Relaxed structures from a DFT study of Al on Ga's site at the extrinsic stacking fault on (0001) in GaN (P63mc)

They can include metastable forms and reference structures, such as a clean host or a free molecule. Learned potentials proposed many of the starting structures, and made any amorphous part.

A guest at one site (AlGa131N132), relaxed in r2SCAN:
264
Lattice="9.551 -5.5143 0 0 11.0286 0 0 0 28.5262" pbc="T T T"
N 4.776 -2.758 1.945
N 7.959 -2.758 1.945
N 0 0 1.945
N 3.184 0 1.945
N 6.368 0 1.945
N 1.592 2.757 1.945
N 4.776 2.757 1.945
N 7.959 2.757 1.945
N 0 5.514 1.945
N 3.184 5.514 1.945
N 6.368 5.514 1.945
N 1.592 8.271 1.945
Ga 6.368 -3.677 2.587
Ga 1.592 -0.919 2.587
Ga 4.776 -0.919 2.586
Ga 7.96 -0.919 2.586
Ga 0 1.838 2.587
Ga 3.184 1.838 2.587
Ga 6.368 1.838 2.586
Ga 1.592 4.595 2.586
Ga 4.776 4.595 2.586
Ga 7.959 4.595 2.587
Ga 0 7.352 2.587
Ga 3.184 7.352 2.586
N 6.368 -3.677 4.538
N 1.592 -0.919 4.538
N 4.776 -0.919 4.538
N 7.96 -0.919 4.538
N 0 1.838 4.538
N 3.184 1.838 4.538
N 6.368 1.838 4.538
N 1.592 4.595 4.538
N 4.776 4.595 4.538
N 7.96 4.595 4.538
N 0 7.352 4.538
N 3.184 7.352 4.538
Ga 4.776 -2.758 5.18
Ga 7.96 -2.758 5.18
Ga 0 0 5.18
Ga 3.184 0 5.18
Ga 6.368 0 5.18
Ga 1.592 2.757 5.18
Ga 4.776 2.757 5.18
Ga 7.96 2.757 5.18
Ga 0 5.514 5.18
Ga 3.184 5.514 5.18
Ga 6.368 5.514 5.18
Ga 1.592 8.271 5.18
N 4.776 -2.758 7.131
N 7.96 -2.758 7.132
N 0 0 7.132
N 3.184 0 7.132
N 6.368 0 7.131
N 1.592 2.757 7.132
N 4.776 2.757 7.131
N 7.96 2.757 7.132
N 0 5.514 7.131
N 3.184 5.514 7.131
N 6.368 5.514 7.132
N 1.592 8.271 7.132
Ga 6.368 -3.676 7.774
Ga 1.592 -0.919 7.773
Ga 4.776 -0.919 7.773
Ga 7.96 -0.92 7.773
Ga 0 1.838 7.773
Ga 3.184 1.838 7.774
Ga 6.368 1.838 7.773
Ga 1.592 4.595 7.773
Ga 4.776 4.595 7.773
Ga 7.96 4.595 7.773
Ga 0 7.352 7.774
Ga 3.184 7.352 7.773
N 6.367 -3.676 9.726
N 1.592 -0.919 9.725
N 4.776 -0.919 9.725
N 7.96 -0.92 9.725
N 0 1.838 9.725
N 3.185 1.838 9.726
N 6.368 1.838 9.725
N 1.592 4.595 9.725
N 4.776 4.595 9.725
N 7.96 4.595 9.725
N 0 7.351 9.726
N 3.184 7.352 9.725
Ga 4.775 -2.757 10.365
Ga 7.96 -2.758 10.365
Ga 0 0 10.365
Ga 3.184 0 10.365
Ga 6.368 0 10.364
Ga 1.592 2.757 10.365
Ga 4.777 2.757 10.365
Ga 7.96 2.757 10.365
Ga 0 5.513 10.365
Ga 3.184 5.514 10.364
Ga 6.368 5.514 10.365
Ga 1.592 8.271 10.365
N 4.774 -2.756 12.32
N 7.959 -2.758 12.319
N 0 0 12.319
N 3.184 0 12.319
N 6.368 0 12.317
N 1.593 2.756 12.319
N 4.778 2.758 12.32
N 7.96 2.756 12.319
N 0 5.512 12.32
N 3.184 5.514 12.317
N 6.368 5.514 12.319
N 1.592 8.271 12.319
Ga 7.96 -4.596 12.962
Ga 3.182 -1.837 12.964
Ga 6.367 -1.838 12.96
Ga 1.592 0.918 12.962
Ga 4.777 0.919 12.96
Ga 7.96 0.918 12.96
Ga 0 3.673 12.964
Ga 3.185 3.676 12.96
Ga 6.37 3.677 12.964
Ga 1.592 6.432 12.96
Ga 4.775 6.433 12.96
Ga 0 9.19 12.962
N 7.959 -4.595 14.915
N 3.179 -1.836 14.919
N 6.366 -1.838 14.913
N 1.593 0.919 14.915
N 4.778 0.92 14.913
N 7.96 0.916 14.913
N 0 3.67 14.919
N 3.186 3.677 14.913
N 6.373 3.679 14.919
N 1.592 6.431 14.913
N 4.774 6.434 14.913
N 0 9.189 14.915
Ga 6.366 -3.676 15.555
Ga 1.587 -0.917 15.566
Ga 4.774 -0.918 15.556
Ga 7.959 -0.922 15.556
Ga 0 1.832 15.566
Ga 3.185 1.838 15.555
Ga 6.37 1.838 15.556
Ga 1.593 4.593 15.556
Ga 4.778 4.596 15.556
Ga 7.965 4.598 15.566
Ga 0 7.35 15.554
Ga 3.182 7.353 15.556
N 6.366 -3.676 17.507
N 1.55 -0.895 17.526
N 4.77 -0.917 17.509
N 7.96 -0.926 17.509
N 0 1.789 17.526
N 3.185 1.838 17.507
N 6.373 1.841 17.509
N 1.591 4.588 17.509
N 4.782 4.597 17.509
N 8.001 4.619 17.526
N 0 7.35 17.507
N 3.179 7.356 17.509
Ga 4.775 -2.757 18.151
Ga 7.965 -2.767 18.15
Al 0 -0.001 18.154
Ga 3.173 0 18.15
Ga 6.368 -0.001 18.151
Ga 1.587 2.747 18.15
Ga 4.777 2.757 18.151
Ga 7.965 2.766 18.15
Ga 0 5.512 18.151
Ga 3.184 5.514 18.151
Ga 6.378 5.514 18.15
Ga 1.587 8.28 18.15
N 4.775 -2.757 20.101
N 7.96 -2.759 20.101
N 0 -0.001 20.052
N 3.183 0 20.101
N 6.368 -0.001 20.101
N 1.592 2.756 20.101
N 4.776 2.757 20.101
N 7.96 2.757 20.101
N 0 5.513 20.101
N 3.184 5.514 20.101
N 6.368 5.514 20.101
N 1.591 8.271 20.101
Ga 6.367 -3.676 20.741
Ga 1.585 -0.916 20.734
Ga 4.775 -0.919 20.741
Ga 7.959 -0.921 20.741
Ga 0 1.83 20.734
Ga 3.184 1.838 20.741
Ga 6.368 1.838 20.741
Ga 1.592 4.594 20.741
Ga 4.777 4.595 20.741
Ga 7.966 4.599 20.734
Ga 0 7.351 20.741
Ga 3.183 7.353 20.741
N 6.367 -3.677 22.692
N 1.589 -0.918 22.687
N 4.775 -0.919 22.693
N 7.959 -0.92 22.693
N 0 1.834 22.687
N 3.184 1.838 22.692
N 6.368 1.838 22.693
N 1.592 4.594 22.693
N 4.776 4.595 22.693
N 7.962 4.596 22.687
N 0 7.352 22.692
N 3.184 7.352 22.693
Ga 4.776 -2.758 23.334
Ga 7.96 -2.759 23.331
Ga 0 0 23.334
Ga 3.182 -0.001 23.331
Ga 6.368 -0.001 23.334
Ga 1.591 2.756 23.331
Ga 4.776 2.757 23.334
Ga 7.96 2.758 23.331
Ga 0 5.514 23.334
Ga 3.184 5.514 23.334
Ga 6.369 5.514 23.331
Ga 1.592 8.272 23.331
N 4.776 -2.758 25.285
N 7.96 -2.758 25.284
N 0 0 25.285
N 3.183 -0.001 25.284
N 6.368 0 25.285
N 1.591 2.756 25.284
N 4.776 2.757 25.285
N 7.959 2.757 25.284
N 0 5.514 25.285
N 3.184 5.514 25.285
N 6.368 5.513 25.284
N 1.592 8.272 25.284
Ga 6.368 -3.677 25.926
Ga 1.592 -0.919 25.927
Ga 4.775 -0.919 25.926
Ga 7.959 -0.92 25.926
Ga 0 1.838 25.927
Ga 3.183 1.837 25.925
Ga 6.368 1.838 25.926
Ga 1.592 4.594 25.926
Ga 4.776 4.595 25.926
Ga 7.959 4.595 25.927
Ga 0 7.352 25.925
Ga 3.184 7.352 25.926
N 6.368 -3.677 27.877
N 1.592 -0.919 27.878
N 4.776 -0.919 27.878
N 7.959 -0.92 27.878
N 0 1.838 27.878
N 3.184 1.838 27.877
N 6.368 1.838 27.878
N 1.592 4.595 27.878
N 4.776 4.595 27.878
N 7.96 4.595 27.878
N 0 7.352 27.877
N 3.184 7.352 27.878
Ga 4.776 -2.758 28.519
Ga 7.959 -2.758 28.519
Ga 0 0 28.52
Ga 3.184 0 28.519
Ga 6.368 0 28.519
Ga 1.592 2.757 28.519
Ga 4.776 2.757 28.519
Ga 7.96 2.757 28.52
Ga 0 5.514 28.519
Ga 3.184 5.514 28.519
Ga 6.368 5.514 28.519
Ga 1.592 8.271 28.519

A guest at one site (AlGa131N132), relaxed in r2SCAN:
264
Lattice="9.551 -5.5143 0 0 11.0286 0 0 0 28.5262" pbc="T T T"
N 4.776 -2.757 1.944
N 7.96 -2.757 1.944
N 0 0 1.944
N 3.184 0.003 1.937
N 6.368 0 1.944
N 1.595 2.755 1.937
N 4.773 2.755 1.937
N 7.959 2.757 1.944
N 0.001 5.514 1.944
N 3.184 5.514 1.944
N 6.367 5.514 1.944
N 1.592 8.272 1.944
Ga 6.368 -3.676 2.585
Ga 1.593 -0.918 2.582
Ga 4.775 -0.918 2.582
Ga 7.96 -0.919 2.585
Ga 0.002 1.838 2.582
Ga 3.184 1.838 2.585
Ga 6.366 1.838 2.582
Ga 1.593 4.593 2.582
Ga 4.775 4.593 2.582
Ga 7.959 4.595 2.585
Ga 0 7.352 2.585
Ga 3.184 7.352 2.585
N 6.368 -3.676 4.537
N 1.593 -0.919 4.535
N 4.775 -0.919 4.535
N 7.959 -0.919 4.537
N 0.001 1.838 4.535
N 3.184 1.838 4.536
N 6.367 1.838 4.535
N 1.592 4.594 4.535
N 4.776 4.594 4.535
N 7.96 4.595 4.537
N 0 7.352 4.537
N 3.184 7.352 4.537
Ga 4.776 -2.757 5.177
Ga 7.96 -2.757 5.177
Ga 0.001 0 5.177
Ga 3.184 0 5.178
Ga 6.367 0 5.177
Ga 1.592 2.757 5.178
Ga 4.776 2.757 5.178
Ga 7.959 2.757 5.177
Ga 0.001 5.514 5.177
Ga 3.184 5.514 5.177
Ga 6.367 5.514 5.177
Ga 1.592 8.272 5.177
N 4.776 -2.757 7.129
N 7.96 -2.757 7.129
N 0 0 7.129
N 3.184 0 7.129
N 6.368 0 7.129
N 1.592 2.757 7.129
N 4.776 2.757 7.129
N 7.959 2.757 7.129
N 0.001 5.514 7.129
N 3.184 5.514 7.129
N 6.368 5.514 7.129
N 1.592 8.272 7.129
Ga 6.368 -3.676 7.771
Ga 1.592 -0.919 7.771
Ga 4.776 -0.919 7.771
Ga 7.96 -0.919 7.77
Ga 0 1.838 7.771
Ga 3.184 1.838 7.771
Ga 6.368 1.838 7.771
Ga 1.592 4.595 7.771
Ga 4.776 4.595 7.771
Ga 7.96 4.595 7.77
Ga 0 7.352 7.771
Ga 3.184 7.352 7.77
N 6.368 -3.676 9.723
N 1.592 -0.919 9.723
N 4.776 -0.919 9.723
N 7.96 -0.919 9.723
N 0 1.838 9.723
N 3.184 1.838 9.723
N 6.368 1.838 9.723
N 1.592 4.595 9.723
N 4.776 4.595 9.723
N 7.96 4.595 9.723
N 0 7.352 9.723
N 3.184 7.352 9.723
Ga 4.776 -2.757 10.363
Ga 7.96 -2.757 10.363
Ga 0 0 10.363
Ga 3.184 0 10.363
Ga 6.368 0 10.363
Ga 1.592 2.757 10.363
Ga 4.776 2.757 10.363
Ga 7.96 2.757 10.363
Ga 0 5.514 10.363
Ga 3.184 5.514 10.363
Ga 6.368 5.514 10.363
Ga 1.592 8.271 10.363
N 4.776 -2.757 12.317
N 7.96 -2.757 12.317
N 0 0 12.317
N 3.184 0 12.317
N 6.368 0 12.317
N 1.592 2.757 12.317
N 4.776 2.757 12.317
N 7.96 2.757 12.317
N 0 5.514 12.317
N 3.184 5.514 12.317
N 6.368 5.514 12.317
N 1.592 8.271 12.317
Ga 7.96 -4.595 12.96
Ga 3.184 -1.838 12.96
Ga 6.368 -1.838 12.96
Ga 1.592 0.919 12.959
Ga 4.776 0.919 12.959
Ga 7.96 0.919 12.96
Ga 0 3.676 12.96
Ga 3.184 3.676 12.959
Ga 6.368 3.676 12.96
Ga 1.592 6.433 12.96
Ga 4.776 6.433 12.96
Ga 0 9.19 12.96
N 7.959 -4.595 14.913
N 3.184 -1.838 14.913
N 6.368 -1.838 14.913
N 1.592 0.919 14.913
N 4.776 0.919 14.913
N 7.96 0.919 14.913
N 0 3.676 14.913
N 3.184 3.676 14.913
N 6.368 3.676 14.913
N 1.592 6.433 14.913
N 4.776 6.433 14.913
N 0 9.19 14.913
Ga 6.368 -3.676 15.556
Ga 1.592 -0.919 15.556
Ga 4.776 -0.919 15.556
Ga 7.96 -0.919 15.556
Ga 0 1.838 15.556
Ga 3.184 1.838 15.555
Ga 6.368 1.838 15.556
Ga 1.592 4.595 15.556
Ga 4.776 4.595 15.556
Ga 7.96 4.595 15.556
Ga 0 7.352 15.556
Ga 3.184 7.352 15.556
N 6.368 -3.676 17.51
N 1.592 -0.919 17.509
N 4.776 -0.919 17.509
N 7.96 -0.919 17.51
N 0 1.838 17.509
N 3.184 1.838 17.509
N 6.368 1.838 17.509
N 1.592 4.595 17.509
N 4.776 4.595 17.509
N 7.96 4.595 17.51
N 0 7.352 17.51
N 3.184 7.352 17.51
Ga 4.776 -2.757 18.154
Ga 7.96 -2.758 18.154
Ga 0.001 0 18.154
Ga 3.184 0 18.153
Ga 6.367 0 18.154
Ga 1.592 2.757 18.152
Ga 4.776 2.757 18.153
Ga 7.959 2.757 18.154
Ga 0.001 5.514 18.154
Ga 3.184 5.514 18.154
Ga 6.367 5.514 18.154
Ga 1.592 8.272 18.154
N 4.776 -2.757 20.105
N 7.96 -2.758 20.105
N 0.001 0 20.106
N 3.184 0 20.104
N 6.367 0 20.106
N 1.592 2.757 20.103
N 4.776 2.757 20.104
N 7.959 2.756 20.105
N 0.001 5.514 20.105
N 3.184 5.513 20.106
N 6.367 5.514 20.105
N 1.592 8.272 20.105
Ga 6.368 -3.676 20.746
Ga 1.593 -0.918 20.747
Ga 4.774 -0.918 20.747
Ga 7.959 -0.919 20.745
Ga 0.002 1.839 20.747
Ga 3.184 1.838 20.744
Ga 6.366 1.839 20.747
Ga 1.592 4.593 20.747
Ga 4.776 4.593 20.747
Ga 7.96 4.595 20.745
Ga 0 7.352 20.746
Ga 3.184 7.352 20.745
N 6.368 -3.676 22.698
N 1.595 -0.917 22.7
N 4.773 -0.917 22.7
N 7.959 -0.919 22.696
N 0.003 1.839 22.7
N 3.184 1.838 22.693
N 6.365 1.839 22.7
N 1.592 4.592 22.7
N 4.775 4.592 22.7
N 7.96 4.595 22.696
N 0 7.352 22.698
N 3.184 7.352 22.696
Ga 4.775 -2.756 23.338
Ga 7.96 -2.757 23.338
Ga 0 0 23.338
Ga 3.184 0.005 23.346
Ga 6.368 0 23.338
Ga 1.596 2.755 23.347
Ga 4.772 2.755 23.346
Ga 7.958 2.757 23.338
Ga 0.001 5.513 23.338
Ga 3.184 5.514 23.338
Ga 6.367 5.513 23.338
Ga 1.593 8.272 23.338
N 4.775 -2.752 25.289
N 7.965 -2.759 25.289
N -0.001 -0.001 25.288
N 3.184 0.046 25.304
N 6.369 -0.001 25.288
N 1.632 2.734 25.304
N 4.736 2.734 25.304
N 7.954 2.755 25.289
N 0.005 5.51 25.289
N 3.184 5.515 25.288
N 6.363 5.51 25.289
N 1.593 8.277 25.289
Ga 6.368 -3.676 25.928
Ga 1.597 -0.911 25.927
Ga 4.771 -0.911 25.927
Ga 7.96 -0.92 25.929
Ga 0.01 1.838 25.928
Al 3.184 1.838 25.923
Ga 6.358 1.838 25.927
Ga 1.597 4.586 25.928
Ga 4.771 4.586 25.927
Ga 7.959 4.595 25.929
Ga 0 7.352 25.928
Ga 3.184 7.353 25.929
N 3.184 1.838 27.825
N 6.368 -3.676 27.879
N 1.592 -0.918 27.878
N 4.776 -0.918 27.878
N 7.96 -0.92 27.879
N 0.001 1.838 27.878
N 6.367 1.838 27.878
N 1.593 4.595 27.878
N 4.775 4.595 27.878
N 7.959 4.595 27.879
N 0 7.352 27.879
N 3.184 7.353 27.879
Ga 4.776 -2.756 28.519
Ga 7.961 -2.758 28.519
Ga 0 0 28.519
Ga 3.184 0.008 28.51
Ga 6.368 0 28.519
Ga 1.599 2.753 28.51
Ga 4.769 2.753 28.51
Ga 7.958 2.757 28.519
Ga 0.001 5.513 28.519
Ga 3.184 5.515 28.519
Ga 6.367 5.513 28.519
Ga 1.592 8.273 28.519

A guest at one site (AlGa131N132), relaxed in r2SCAN:
264
Lattice="9.551 -5.5143 0 0 11.0286 0 0 0 28.5262" pbc="T T T"
N 4.776 -2.757 1.946
N 7.96 -2.758 1.945
N 0.001 0 1.892
N 3.184 0 1.945
N 6.368 0 1.945
N 1.592 2.756 1.945
N 4.777 2.757 1.946
N 7.96 2.758 1.945
N 0.001 5.514 1.946
N 3.184 5.514 1.945
N 6.369 5.514 1.945
N 1.592 8.272 1.945
Ga 6.368 -3.676 2.585
Ga 1.585 -0.915 2.576
Ga 4.775 -0.919 2.586
Ga 7.96 -0.92 2.586
Ga 0.001 1.83 2.576
Ga 3.185 1.838 2.585
Ga 6.369 1.839 2.586
Ga 1.592 4.594 2.586
Ga 4.777 4.596 2.586
Ga 7.967 4.599 2.576
Ga 0.001 7.352 2.585
Ga 3.183 7.353 2.586
N 6.368 -3.676 4.536
N 1.59 -0.917 4.53
N 4.776 -0.919 4.537
N 7.96 -0.919 4.537
N 0.001 1.835 4.53
N 3.185 1.838 4.536
N 6.368 1.838 4.537
N 1.593 4.595 4.537
N 4.777 4.595 4.537
N 7.963 4.597 4.53
N 0.001 7.352 4.536
N 3.184 7.353 4.537
Ga 4.776 -2.757 5.178
Ga 7.961 -2.758 5.175
Ga 0.001 0 5.178
Ga 3.183 0 5.175
Ga 6.368 0 5.178
Ga 1.591 2.756 5.175
Ga 4.776 2.757 5.178
Ga 7.96 2.759 5.175
Ga 0.001 5.514 5.178
Ga 3.184 5.514 5.178
Ga 6.37 5.514 5.175
Ga 1.592 8.273 5.175
N 4.776 -2.757 7.129
N 7.961 -2.758 7.127
N 0.001 0 7.129
N 3.184 0 7.127
N 6.368 0 7.129
N 1.592 2.757 7.127
N 4.776 2.757 7.129
N 7.96 2.758 7.127
N 0.001 5.515 7.129
N 3.184 5.514 7.129
N 6.369 5.514 7.127
N 1.593 8.272 7.127
Ga 6.369 -3.676 7.769
Ga 1.593 -0.919 7.771
Ga 4.776 -0.919 7.77
Ga 7.96 -0.919 7.77
Ga 0.001 1.838 7.771
Ga 3.184 1.838 7.769
Ga 6.368 1.838 7.77
Ga 1.592 4.595 7.77
Ga 4.777 4.595 7.77
Ga 7.96 4.595 7.771
Ga 0.001 7.353 7.769
Ga 3.184 7.353 7.77
N 6.368 -3.676 9.722
N 1.593 -0.919 9.722
N 4.776 -0.919 9.722
N 7.96 -0.919 9.722
N 0.001 1.838 9.722
N 3.184 1.838 9.722
N 6.368 1.838 9.722
N 1.593 4.595 9.722
N 4.776 4.595 9.722
N 7.96 4.595 9.722
N 0.001 7.353 9.722
N 3.184 7.353 9.722
Ga 4.776 -2.757 10.362
Ga 7.96 -2.757 10.362
Ga 0.001 0 10.362
Ga 3.184 0 10.362
Ga 6.368 0 10.362
Ga 1.593 2.757 10.362
Ga 4.776 2.757 10.362
Ga 7.96 2.757 10.362
Ga 0.001 5.514 10.362
Ga 3.184 5.514 10.362
Ga 6.368 5.514 10.362
Ga 1.592 8.271 10.362
N 4.776 -2.757 12.316
N 7.96 -2.757 12.316
N 0.001 0 12.316
N 3.184 0 12.316
N 6.368 0 12.316
N 1.593 2.757 12.316
N 4.776 2.757 12.316
N 7.96 2.757 12.316
N 0.001 5.514 12.316
N 3.184 5.514 12.316
N 6.368 5.514 12.316
N 1.593 8.271 12.316
Ga 7.96 -4.595 12.959
Ga 3.184 -1.838 12.959
Ga 6.368 -1.838 12.959
Ga 1.593 0.919 12.959
Ga 4.776 0.919 12.959
Ga 7.96 0.919 12.959
Ga 0.001 3.676 12.959
Ga 3.184 3.676 12.959
Ga 6.368 3.676 12.959
Ga 1.593 6.433 12.959
Ga 4.776 6.433 12.959
Ga 0.001 9.19 12.959
N 7.96 -4.595 14.912
N 3.184 -1.838 14.912
N 6.368 -1.838 14.912
N 1.592 0.919 14.912
N 4.776 0.919 14.912
N 7.96 0.919 14.912
N 0.001 3.676 14.912
N 3.184 3.676 14.912
N 6.368 3.676 14.912
N 1.593 6.433 14.912
N 4.776 6.433 14.912
N 0.001 9.19 14.912
Ga 6.368 -3.676 15.555
Ga 1.592 -0.919 15.555
Ga 4.776 -0.919 15.555
Ga 7.96 -0.919 15.555
Ga 0.001 1.838 15.555
Ga 3.184 1.838 15.555
Ga 6.368 1.838 15.555
Ga 1.592 4.595 15.555
Ga 4.776 4.595 15.555
Ga 7.96 4.595 15.555
Ga 0.001 7.352 15.555
Ga 3.184 7.352 15.555
N 6.368 -3.676 17.508
N 1.592 -0.919 17.508
N 4.776 -0.919 17.508
N 7.96 -0.919 17.508
N 0.001 1.838 17.508
N 3.184 1.838 17.508
N 6.368 1.838 17.508
N 1.592 4.595 17.509
N 4.776 4.595 17.508
N 7.96 4.595 17.508
N 0.001 7.352 17.508
N 3.184 7.352 17.508
Ga 4.776 -2.757 18.153
Ga 7.96 -2.757 18.152
Ga 0.001 0 18.152
Ga 3.184 0 18.152
Ga 6.368 0 18.153
Ga 1.592 2.757 18.152
Ga 4.776 2.757 18.153
Ga 7.96 2.757 18.152
Ga 0.001 5.514 18.153
Ga 3.184 5.514 18.153
Ga 6.368 5.514 18.152
Ga 1.592 8.271 18.152
N 4.776 -2.757 20.105
N 7.96 -2.757 20.104
N 0.001 0 20.103
N 3.184 0 20.104
N 6.368 0 20.104
N 1.593 2.757 20.104
N 4.776 2.757 20.105
N 7.96 2.757 20.104
N 0.001 5.514 20.105
N 3.184 5.514 20.104
N 6.368 5.514 20.104
N 1.592 8.271 20.104
Ga 6.368 -3.676 20.746
Ga 1.592 -0.919 20.745
Ga 4.776 -0.919 20.746
Ga 7.96 -0.92 20.746
Ga 0.001 1.838 20.745
Ga 3.184 1.838 20.746
Ga 6.368 1.838 20.746
Ga 1.592 4.595 20.746
Ga 4.776 4.595 20.746
Ga 7.96 4.595 20.745
Ga 0.001 7.353 20.746
Ga 3.184 7.352 20.746
N 6.369 -3.677 22.698
N 1.592 -0.919 22.696
N 4.776 -0.919 22.698
N 7.96 -0.92 22.698
N 0.001 1.838 22.696
N 3.184 1.838 22.698
N 6.369 1.838 22.698
N 1.593 4.594 22.698
N 4.777 4.596 22.698
N 7.96 4.595 22.696
N 0.001 7.353 22.698
N 3.184 7.353 22.698
Ga 4.776 -2.757 23.338
Ga 7.961 -2.758 23.34
Ga 0.001 0 23.337
Ga 3.183 -0.001 23.34
Ga 6.368 0 23.338
Ga 1.591 2.756 23.34
Ga 4.776 2.757 23.338
Ga 7.96 2.759 23.34
Ga 0.001 5.514 23.338
Ga 3.184 5.514 23.338
Ga 6.369 5.513 23.34
Ga 1.592 8.273 23.34
N 4.776 -2.757 25.289
N 7.962 -2.759 25.293
N 0.001 0 25.285
N 3.181 -0.001 25.293
N 6.368 0 25.29
N 1.59 2.755 25.293
N 4.776 2.757 25.289
N 7.96 2.76 25.293
N 0.001 5.514 25.289
N 3.184 5.514 25.29
N 6.371 5.513 25.293
N 1.592 8.274 25.293
Ga 6.368 -3.676 25.93
Ga 1.588 -0.917 25.939
Ga 4.775 -0.919 25.93
Ga 7.96 -0.92 25.93
Ga 0.001 1.833 25.939
Ga 3.185 1.838 25.93
Ga 6.369 1.839 25.93
Ga 1.592 4.594 25.93
Ga 4.777 4.595 25.93
Ga 7.964 4.598 25.939
Ga 0.001 7.352 25.93
Ga 3.184 7.353 25.93
N 6.367 -3.676 27.88
N 1.553 -0.896 27.897
N 4.771 -0.917 27.881
N 7.961 -0.925 27.881
N 0.001 1.792 27.897
N 3.185 1.839 27.88
N 6.372 1.842 27.881
N 1.591 4.589 27.881
N 4.782 4.597 27.881
N 8 4.618 27.897
N 0.001 7.351 27.88
N 3.18 7.356 27.881
Ga 4.776 -2.757 28.521
Ga 7.965 -2.766 28.52
Al 0.001 0 28.516
Ga 3.174 0 28.52
Ga 6.368 0 28.521
Ga 1.587 2.749 28.52
Ga 4.777 2.757 28.521
Ga 7.965 2.766 28.52
Ga 0.001 5.513 28.521
Ga 3.184 5.514 28.521
Ga 6.378 5.514 28.52
Ga 1.588 8.28 28.52
